Relaxed crystal structures

Rb2Te (Pnma), relaxed in r2SCAN:
{"group": "Pnma", "cell": {"a": 9.08, "b": 5.582, "c": 11.055}, "sites": [["Rb", "4c", 0.0288, 0.25, 0.1754], ["Rb", "4c", 0.1493, 0.25, 0.5716], ["Te", "4c", 0.2485, 0.25, 0.8847]]}

Tm2Hg (Pnma), relaxed in r2SCAN:
{"group": "Pnma", "cell": {"a": 6.909, "b": 5.008, "c": 8.97}, "sites": [["Tm", "4c", 0.0135, 0.25, 0.1938], ["Tm", "4c", 0.1718, 0.25, 0.5774], ["Hg", "4c", 0.2402, 0.25, 0.902]]}

Ra2Sn (Pnma), relaxed in r2SCAN:
{"group": "Pnma", "cell": {"a": 9.15, "b": 5.809, "c": 11.002}, "sites": [["Ra", "4c", 0.0224, 0.25, 0.1733], ["Ra", "4c", 0.1473, 0.25, 0.5777], ["Sn", "4c", 0.2487, 0.25, 0.8944]]}
